Relaxed structures: P4/nmm ZrSiS(001) on C2/c Rb2PaF7(20-1)

4 cells of ZrSiS(001) on 1 of Rb2PaF7(20-1), with [010] along [010]; the film is strained by −0.1% and −2.6% in the plane and +1.4% along its normal. The learned potential PET-MAD placed the film on the substrate, for up to three pairs of terminations. DFT then relaxed up to 6 Å on each side of the interface, with the rest of the substrate held and the rest of the film rigid, and the same atoms of each slab alone.

The slab of C2/c Rb2PaF7(20-1) alone (42 F, 6 Pa and 12 Rb atoms), relaxed in r2SCAN+rVV10:
60
Lattice="6.9022 0 0 -3.4511 7.0804 0 0 0 33.6" pbc="T T F"
F 0.67 7.001 6.674
F -1.527 5.585 7.439
F 1.03 4.199 7.683
Rb 0.242 1.525 8.382
Pa 0.269 6.068 8.508
F 2.448 6.252 8.723
Rb 3.62 3.791 8.752
F 3.985 1.106 9.052
F -0.733 4.002 9.635
F -1.459 6.723 9.781
F 1.572 2.948 10.661
F 0.91 5.621 10.684
F -0.779 1.673 11.053
F 4.534 3.629 11.747
Rb 3.398 6.179 11.737
Pa -0.163 3.617 11.83
Rb 3.376 1.083 11.952
F -0.815 5.535 12.574
F 0.892 1.699 13.051
F 1.504 4.311 13.061
F 5.398 0.516 13.956
F -0.892 3.128 13.967
F -2.636 6.372 14.444
Rb 3.516 3.751 15.033
Pa 0.17 1.227 15.159
F 2.38 1.227 15.159
Rb 0.065 5.783 15.284
F 0.815 3.162 15.873
F 5.398 1.938 16.361
F 2.559 6.406 16.35
F 0.892 0.754 17.266
F -1.947 5.222 17.256
F 2.636 3.999 17.744
Rb 3.386 1.377 18.333
F 1.071 5.934 18.458
Pa 3.282 5.934 18.458
Rb -0.065 3.41 18.583
F 6.087 0.788 19.172
F 4.343 4.032 19.65
F -1.947 6.645 19.66
F 1.947 2.849 20.555
F 2.559 5.461 20.566
F 4.276 1.634 20.998
Rb 0.058 6.058 21.657
Pa 3.606 3.532 21.766
Rb 0.052 0.978 21.852
F -1.093 3.515 21.854
F -2.654 5.464 22.524
F 2.579 1.592 22.872
F 1.909 4.22 22.952
F 4.905 0.43 23.781
F 4.211 3.12 23.932
F -0.531 6.072 24.544
F 1.029 0.916 24.774
Rb -0.156 3.366 24.851
Pa 3.199 1.107 25.042
Rb 3.213 5.659 25.173
F 2.426 2.965 25.832
F 4.964 1.571 26.127
F 2.758 0.207 26.864

The strained slab of P4/nmm ZrSiS(001) alone (16 S, 16 Si and 16 Zr atoms), relaxed in r2SCAN+rVV10:
48
Lattice="6.9022 0 0 -3.4511 7.0804 0 0 0 28" pbc="T T F"
S 0.478 2.526 6.713
S 3.929 2.526 6.713
S 0.478 6.066 6.713
S 3.929 6.066 6.713
Zr 2.203 0.756 7.72
Zr 5.654 0.756 7.72
Zr -1.248 4.296 7.72
Zr 2.203 4.296 7.72
Si 0.478 0.756 9.899
Si 3.929 0.756 9.899
Si 2.203 2.526 9.889
Si 5.654 2.526 9.889
Si 0.478 4.296 9.899
Si 3.929 4.296 9.899
Si -1.248 6.066 9.889
Si 2.203 6.066 9.889
Zr 0.478 2.526 12.084
Zr 3.929 2.526 12.084
Zr 0.478 6.066 12.084
Zr 3.929 6.066 12.084
S 2.203 0.756 12.994
S 5.654 0.756 12.994
S -1.248 4.296 12.994
S 2.203 4.296 12.994
S 0.479 2.525 15.015
S 3.93 2.525 15.015
S 0.479 6.066 15.015
S 3.93 6.066 15.015
Zr 2.205 0.755 15.926
Zr 5.656 0.755 15.926
Zr -1.246 4.295 15.926
Zr 2.205 4.295 15.926
Si 0.479 0.757 18.103
Si 3.93 0.757 18.103
Si 2.203 2.524 18.09
Si 5.654 2.524 18.09
Si 0.479 4.297 18.103
Si 3.93 4.297 18.103
Si -1.248 6.064 18.09
Si 2.203 6.064 18.09
Zr 0.481 2.526 20.267
Zr 3.933 2.526 20.267
Zr 0.481 6.067 20.267
Zr 3.933 6.067 20.267
S 2.207 0.756 21.247
S 5.658 0.756 21.247
S -1.244 4.296 21.247
S 2.207 4.296 21.247
